Relaxed structures: Rb3Cd2Cl7

In Rb3Cd2Cl7, every Rb atom was replaced by K, Cs or Tl. Each began in the structure of Rb3Cd2Cl7, and the atoms and the lattice relaxed within its symmetry.

Rb3Cd2Cl7 (I4/mmm), relaxed in vdW-DF2 (VASP):
{"group": "I4/mmm", "cell": {"a": 5.343, "c": 26.883}, "sites": [["Cd", "4e", 0, 0, 0.3989], ["Cl", "2b", 0, 0, 0.5], ["Cl", "4e", 0, 0, 0.3008], ["Cl", "8g", 0, 0.5, 0.0954], ["Rb", "2a", 0, 0, 0], ["Rb", "4e", 0, 0, 0.18]]}

Rb3Cd2Cl7 (I4/mmm), relaxed in r2SCAN+rVV10 (our DFT code):
{"group": "I4/mmm", "cell": {"a": 5.178, "c": 26.275}, "sites": [["Cd", "4e", 0, 0, 0.3998], ["Cl", "2b", 0, 0, 0.5], ["Cl", "4e", 0, 0, 0.3024], ["Cl", "8g", 0, 0.5, 0.0949], ["Rb", "2a", 0, 0, 0], ["Rb", "4e", 0, 0, 0.18]]}

Rb3Cd2Cl7 (I4/mmm), relaxed in HISS+SOC (our DFT code):
{"group": "I4/mmm", "cell": {"a": 5.226, "c": 26.441}, "sites": [["Cd", "4e", 0, 0, 0.4004], ["Cl", "2b", 0, 0, 0.5], ["Cl", "4e", 0, 0, 0.3039], ["Cl", "8g", 0, 0.5, 0.0956], ["Rb", "2a", 0, 0, 0], ["Rb", "4e", 0, 0, 0.1806]]}

Rb3Cd2Cl7 (I4/mmm), relaxed in optB88-vdW (CP2K):
{"group": "I4/mmm", "cell": {"a": 5.261, "c": 26.503}, "sites": [["Cd", "4e", 0, 0, 0.399], ["Cl", "2b", 0, 0, 0.5], ["Cl", "4e", 0, 0, 0.3013], ["Cl", "8g", 0, 0.5, 0.0946], ["Rb", "2a", 0, 0, 0], ["Rb", "4e", 0, 0, 0.1791]]}

K3Cd2Cl7 (I4/mmm), unstable to distortion according to a learned potential, relaxed in HSE06 (our DFT code):
{"group": "I4/mmm", "cell": {"a": 5.238, "c": 25.848}, "sites": [["Cd", "4e", 0, 0, 0.3979], ["Cl", "2b", 0, 0, 0.5], ["Cl", "4e", 0, 0, 0.2995], ["Cl", "8g", 0, 0.5, 0.0974], ["K", "2a", 0, 0, 0], ["K", "4e", 0, 0, 0.1798]]}

K3Cd2Cl7 (I4/mmm), unstable to distortion according to a learned potential, relaxed in PBEsol (our DFT code):
{"group": "I4/mmm", "cell": {"a": 5.168, "c": 25.462}, "sites": [["Cd", "4e", 0, 0, 0.3975], ["Cl", "2b", 0, 0, 0.5], ["Cl", "4e", 0, 0, 0.2986], ["Cl", "8g", 0, 0.5, 0.0969], ["K", "2a", 0, 0, 0], ["K", "4e", 0, 0, 0.1788]]}

K3Cd2Cl7 (I4/mmm), unstable to distortion according to a learned potential, relaxed in r2SCAN+rVV10 (our DFT code):
{"group": "I4/mmm", "cell": {"a": 5.159, "c": 25.538}, "sites": [["Cd", "4e", 0, 0, 0.3973], ["Cl", "2b", 0, 0, 0.5], ["Cl", "4e", 0, 0, 0.2979], ["Cl", "8g", 0, 0.5, 0.0966], ["K", "2a", 0, 0, 0], ["K", "4e", 0, 0, 0.1788]]}

Cs3Cd2Cl7 (I4/mmm), relaxed in PBEsol (our DFT code):
{"group": "I4/mmm", "cell": {"a": 5.226, "c": 27.014}, "sites": [["Cd", "4e", 0, 0, 0.4027], ["Cl", "2b", 0, 0, 0.5], ["Cl", "4e", 0, 0, 0.3082], ["Cl", "8g", 0, 0.5, 0.0937], ["Cs", "2a", 0, 0, 0], ["Cs", "4e", 0, 0, 0.1808]]}

Cs3Cd2Cl7 (I4/mmm), relaxed in r2SCAN+rVV10 (our DFT code):
{"group": "I4/mmm", "cell": {"a": 5.228, "c": 27.18}, "sites": [["Cd", "4e", 0, 0, 0.4028], ["Cl", "2b", 0, 0, 0.5], ["Cl", "4e", 0, 0, 0.3079], ["Cl", "8g", 0, 0.5, 0.0936], ["Cs", "2a", 0, 0, 0], ["Cs", "4e", 0, 0, 0.1815]]}

Tl3Cd2Cl7 (I4/mmm), unstable to distortion according to a learned potential, relaxed in PBEsol (our DFT code):
{"group": "I4/mmm", "cell": {"a": 5.15, "c": 25.447}, "sites": [["Cd", "4e", 0, 0, 0.3977], ["Cl", "2b", 0, 0, 0.5], ["Cl", "4e", 0, 0, 0.2988], ["Cl", "8g", 0, 0.5, 0.0956], ["Tl", "2a", 0, 0, 0], ["Tl", "4e", 0, 0, 0.179]]}

Tl3Cd2Cl7 (I4/mmm), unstable to distortion according to a learned potential, relaxed in r2SCAN (our DFT code):
{"group": "I4/mmm", "cell": {"a": 5.196, "c": 25.926}, "sites": [["Cd", "4e", 0, 0, 0.3985], ["Cl", "2b", 0, 0, 0.5], ["Cl", "4e", 0, 0, 0.3001], ["Cl", "8g", 0, 0.5, 0.0959], ["Tl", "2a", 0, 0, 0], ["Tl", "4e", 0, 0, 0.1803]]}

Tl3Cd2Cl7 (I4/mmm), unstable to distortion according to a learned potential, relaxed in vdW-DF2 (VASP):
{"group": "I4/mmm", "cell": {"a": 5.34, "c": 26.649}, "sites": [["Cd", "4e", 0, 0, 0.3982], ["Cl", "2b", 0, 0, 0.5], ["Cl", "4e", 0, 0, 0.2995], ["Cl", "8g", 0, 0.5, 0.0959], ["Tl", "2a", 0, 0, 0], ["Tl", "4e", 0, 0, 0.1811]]}

Tl3Cd2Cl7 (I4/mmm), unstable to distortion according to a learned potential, relaxed in r2SCAN+rVV10 (our DFT code):
{"group": "I4/mmm", "cell": {"a": 5.147, "c": 25.698}, "sites": [["Cd", "4e", 0, 0, 0.398], ["Cl", "2b", 0, 0, 0.5], ["Cl", "4e", 0, 0, 0.299], ["Cl", "8g", 0, 0.5, 0.0954], ["Tl", "2a", 0, 0, 0], ["Tl", "4e", 0, 0, 0.1799]]}

Tl3Cd2Cl7 (I4/mmm), unstable to distortion according to a learned potential, relaxed in HISS+SOC (our DFT code):
{"group": "I4/mmm", "cell": {"a": 5.202, "c": 25.899}, "sites": [["Cd", "4e", 0, 0, 0.3988], ["Cl", "2b", 0, 0, 0.5], ["Cl", "4e", 0, 0, 0.3007], ["Cl", "8g", 0, 0.5, 0.0962], ["Tl", "2a", 0, 0, 0], ["Tl", "4e", 0, 0, 0.1809]]}

Tl3Cd2Cl7 (I4/mmm), unstable to distortion according to a learned potential, relaxed in optB88-vdW (CP2K):
{"group": "I4/mmm", "cell": {"a": 5.243, "c": 26.088}, "sites": [["Cd", "4e", 0, 0, 0.3978], ["Cl", "2b", 0, 0, 0.5], ["Cl", "4e", 0, 0, 0.299], ["Cl", "8g", 0, 0.5, 0.095], ["Tl", "2a", 0, 0, 0], ["Tl", "4e", 0, 0, 0.1794]]}

K3Cd2Cl7 (I4/mmm), held on the lattice of Rb3Cd2Cl7, relaxed in HSE06 (our DFT code):
{"group": "I4/mmm", "cell": {"a": 5.261, "c": 26.605}, "sites": [["Cd", "4e", 0, 0, 0.399], ["Cl", "2b", 0, 0, 0.5], ["Cl", "4e", 0, 0, 0.3022], ["Cl", "8g", 0, 0.5, 0.0973], ["K", "2a", 0, 0, 0], ["K", "4e", 0, 0, 0.1806]]}

K3Cd2Cl7 (I4/mmm), held on the lattice of Rb3Cd2Cl7, relaxed in PBEsol (our DFT code):
{"group": "I4/mmm", "cell": {"a": 5.185, "c": 26.166}, "sites": [["Cd", "4e", 0, 0, 0.3987], ["Cl", "2b", 0, 0, 0.5], ["Cl", "4e", 0, 0, 0.3012], ["Cl", "8g", 0, 0.5, 0.0969], ["K", "2a", 0, 0, 0], ["K", "4e", 0, 0, 0.1798]]}

K3Cd2Cl7 (I4/mmm), held on the lattice of Rb3Cd2Cl7, relaxed in r2SCAN (our DFT code):
{"group": "I4/mmm", "cell": {"a": 5.222, "c": 26.496}, "sites": [["Cd", "4e", 0, 0, 0.3989], ["Cl", "2b", 0, 0, 0.5], ["Cl", "4e", 0, 0, 0.3015], ["Cl", "8g", 0, 0.5, 0.097], ["K", "2a", 0, 0, 0], ["K", "4e", 0, 0, 0.1804]]}

K3Cd2Cl7 (I4/mmm), held on the lattice of Rb3Cd2Cl7, relaxed in r2SCAN+rVV10 (our DFT code):
{"group": "I4/mmm", "cell": {"a": 5.178, "c": 26.274}, "sites": [["Cd", "4e", 0, 0, 0.3984], ["Cl", "2b", 0, 0, 0.5], ["Cl", "4e", 0, 0, 0.3005], ["Cl", "8g", 0, 0.5, 0.0968], ["K", "2a", 0, 0, 0], ["K", "4e", 0, 0, 0.1802]]}
